Relaxed surfaces of HoGa2 (P6/mmm)

Miller indices refer to the conventional cell with roughly a = 4.2 Å, c = 4.0 Å. A slab's termination, or an adsorbate's site, needn't be the most stable one. Unless it was free, the lattice is the bulk crystal's, which may come from another functional.

A (10-11) slab (12 Ga and 6 Ho atoms), relaxed in r2SCAN with the first 6 atoms held:
18
Lattice="4.1594 0 0 2.0797 5.44 0 0 0 29.7364" pbc="T T F"
Ga 4.159 1.402 13.069
Ho 2.08 3.725 13.519
Ga 2.08 0.607 13.968
Ga 4.159 4.457 15.768
Ho 4.159 1.339 16.218
Ga 2.08 3.662 16.668
Ga 2.08 1.061 7.755
Ho 4.159 3.074 8.181
Ga 2.08 5.395 8.441
Ga 2.08 3.792 10.332
Ho 2.08 0.628 10.842
Ga 4.159 3.017 11.302
Ga 2.08 2.047 18.435
Ho 4.159 4.436 18.894
Ga 4.159 1.272 19.404
Ga 2.08 5.109 21.295
Ho 2.08 1.99 21.555
Ga 4.159 4.003 21.981

A (11-22) slab (40 Ga and 20 Ho atoms), relaxed in r2SCAN with the first 30 atoms held:
60
Lattice="5.824 0 0 0 14.4085 0 0 0 29.8971" pbc="T T F"
Ga 4.28 2.401 12.037
Ho 1.368 3.602 12.037
Ga 4.28 4.803 12.037
Ga 4.28 9.606 12.037
Ho 1.368 10.806 12.037
Ga 4.28 12.007 12.037
Ho 5.707 0 13.493
Ga 2.795 1.201 13.493
Ga 2.795 6.004 13.493
Ho 5.707 7.204 13.493
Ga 2.795 8.405 13.493
Ga 2.795 13.208 13.493
Ga 1.31 2.401 14.949
Ho 4.222 3.602 14.949
Ga 1.31 4.803 14.949
Ga 1.31 9.606 14.949
Ho 4.222 10.806 14.949
Ga 1.31 12.007 14.949
Ho 2.736 0 16.404
Ga 5.648 1.201 16.404
Ga 5.648 6.004 16.404
Ho 2.736 7.204 16.404
Ga 5.648 8.405 16.404
Ga 5.648 13.208 16.404
Ga 4.163 2.401 17.86
Ho 1.251 3.602 17.86
Ga 4.163 4.803 17.86
Ga 4.163 9.606 17.86
Ho 1.251 10.806 17.86
Ga 4.163 12.007 17.86
Ho 0.047 0 7.844
Ga 3.208 1.223 7.785
Ga 3.208 13.186 7.785
Ga 1.435 2.446 8.998
Ga 1.435 11.963 8.998
Ho 4.332 3.546 9.174
Ga 1.704 4.871 9.181
Ga 1.704 9.538 9.181
Ho 4.332 10.862 9.174
Ga 5.783 5.986 10.51
Ga 5.783 8.422 10.51
Ga 5.821 1.226 10.614
Ho 2.837 7.204 10.561
Ga 5.821 13.183 10.614
Ho 2.816 0 10.662
Ho 5.627 0 19.235
Ga 2.623 1.226 19.283
Ho 5.606 7.204 19.336
Ga 2.623 13.183 19.283
Ga 2.66 5.986 19.387
Ga 2.66 8.422 19.387
Ho 4.111 3.546 20.723
Ga 0.915 4.871 20.716
Ga 0.915 9.538 20.716
Ho 4.111 10.862 20.723
Ga 1.184 2.446 20.899
Ga 1.184 11.963 20.899
Ho 2.572 0 22.053
Ga 5.235 1.223 22.113
Ga 5.235 13.186 22.113

A (0001) slab (8 Ga and 4 Ho atoms), relaxed in r2SCAN with the first 6 atoms held:
12
Lattice="4.1594 0 0 -2.0797 3.6021 0 0 0 29.6081" pbc="T T F"
Ga 2.08 1.201 11.747
Ga 0 2.401 11.747
Ho 0 0 13.785
Ga 2.08 1.201 15.823
Ga 0 2.401 15.823
Ho 0 0 17.861
Ga 2.08 1.201 7.941
Ga 0 2.401 7.941
Ho 0 0 9.677
Ga 2.08 1.201 19.923
Ga 0 2.401 19.923
Ho 0 0 21.719

A (11-21) slab (36 Ga and 18 Ho atoms), relaxed in r2SCAN with the first 26 atoms held:
54
Lattice="5.824 0 0 -2.7364 11.322 0 0 0 32.0129" pbc="T T F"
Ho 4.339 1.169 12.301
Ho 2.971 6.83 12.301
Ga 1.427 1.933 13.228
Ga 2.912 3.82 13.228
Ga 0.059 7.594 13.228
Ga 1.544 9.481 13.228
Ho 0 4.584 14.154
Ho -1.368 10.245 14.154
Ga -0.059 1.574 15.08
Ga 2.912 5.348 15.08
Ga -1.427 7.235 15.08
Ga 1.544 11.009 15.08
Ho 2.853 2.338 16.006
Ho 1.485 7.999 16.006
Ga -0.059 3.102 16.933
Ga 1.427 4.989 16.933
Ga -1.427 8.763 16.933
Ga 0.059 10.65 16.933
Ho 5.707 0.092 17.859
Ho 4.339 5.753 17.859
Ga 2.795 0.856 18.785
Ga 4.28 2.743 18.785
Ga 1.427 6.517 18.785
Ga 2.912 8.404 18.785
Ho 1.368 3.507 19.712
Ho 0 9.168 19.712
Ga -0.544 8.05 7.848
Ga 0.994 9.957 7.86
Ho 0.209 0.077 8.727
Ho 4.238 5.577 8.784
Ga 1.347 6.348 9.15
Ga 2.948 8.367 9.216
Ga 3.095 0.688 9.416
Ga 4.621 2.607 9.394
Ho 1.483 3.438 10.438
Ho 0.068 9.086 10.654
Ga 4.387 4.137 11.342
Ga 0.111 6.056 11.324
Ga 3.059 9.77 11.338
Ga 1.498 0.398 11.36
Ga 1.32 0.539 20.671
Ga 4.209 4.278 20.653
Ga -0.089 6.229 20.675
Ga 2.86 9.942 20.689
Ho 2.903 6.912 21.359
Ho 4.224 1.238 21.575
Ga 1.086 2.069 22.619
Ga 2.612 3.988 22.597
Ga 0.023 7.631 22.797
Ga 1.623 9.65 22.863
Ho -1.268 10.421 23.229
Ho -0.326 4.599 23.286
Ga 1.976 6.041 24.153
Ga 3.514 7.948 24.165
